Relaxed structures from a DFT study of the aqueous cleavage of the Si-N bond of Si(OH)3-NH2 (a cluster model of silicon nitride) by H3PO4; 2 further explicit waters

They can include metastable forms and fragments. Learned potentials proposed many of the starting structures.

The reactants' complex (12 H, 1 N, 9 O, 1 P and 1 Si atoms, singlet), relaxed in B3LYP-D4 in a continuum of water:
24
pbc="F F F"
O 0.287 -1.59 1.879
Si 0.902 -0.151 2.233
O 2.097 0.433 1.327
O 1.419 -0.078 3.768
N -0.487 1.024 2.03
O -1.271 -1.002 -2.582
P -1.622 -0.747 -1.055
O -1.207 -1.907 -0.193
O -3.225 -0.761 -1.077
O -1.115 0.613 -0.624
O 1.455 1.141 -1.152
O 1.306 -0.804 -3.089
H -1.283 0.813 2.646
H 1.934 0.71 0.379
H 0.956 -0.571 4.462
H -0.842 0.964 1.035
H -0.222 2.001 2.207
H -0.288 -0.939 -2.809
H -0.294 -1.73 1.056
H -3.624 -0.015 -1.557
H 0.469 1.067 -1.034
H 1.634 2.065 -1.385
H 1.497 -0.478 -3.982
H 1.525 -0.056 -2.483

The products' complex (12 H, 1 N, 9 O, 1 P and 1 Si atoms, singlet), relaxed in B3LYP-D4 in a continuum of water:
24
pbc="F F F"
O -3.202 0.12 -1.072
Si -1.643 -0.3 -0.878
O -1.331 -1.671 -1.706
O -0.796 0.983 -1.409
N 0.062 2.808 1.093
O -0.794 -0.883 3.154
P -0.182 -0.808 1.8
O -1.35 -0.571 0.723
O 0.88 0.246 1.556
O 0.401 -2.25 1.44
O 1.287 -2.281 -1.104
O 1.836 0.384 -0.953
H -3.899 -0.497 -0.805
H -0.422 -2.042 -1.61
H 0.189 0.907 -1.372
H -0.96 2.865 1.16
H 0.479 3.471 1.756
H 1.67 0.379 0.026
H 1.72 -1.399 -1.206
H 0.813 -2.324 0.535
H 1.894 -2.942 -1.468
H 0.38 1.82 1.31
H 0.345 3.058 0.138
H 2.624 0.928 -1.104

An intermediate (12 H, 1 N, 9 O, 1 P and 1 Si atoms, singlet), relaxed in B3LYP-D4 in a continuum of water:
24
pbc="F F F"
O 0.864 -1.143 -1.155
Si -0.683 -0.605 -1.421
O -0.958 0.673 -2.456
O -1.968 -1.513 -0.869
N -0.7 -1.743 -3.008
O -0.72 2.078 1.919
P -0.346 1.877 0.397
O 1.228 2.015 0.273
O -1.008 2.897 -0.454
O -0.71 0.411 0.071
O 2.155 -0.265 1.229
O 0.404 0.114 3.356
H 1.295 -0.857 -0.324
H -1.106 1.543 -2.043
H -2.316 -1.227 -0.012
H 0.032 -1.48 -3.674
H -0.546 -2.728 -2.775
H -0.337 1.377 2.524
H 1.723 1.22 0.634
H 1.644 -0.272 2.072
H -1.59 -1.692 -3.511
H 3.08 -0.433 1.462
H 0.773 0.366 4.218
H -0.21 -0.615 3.545
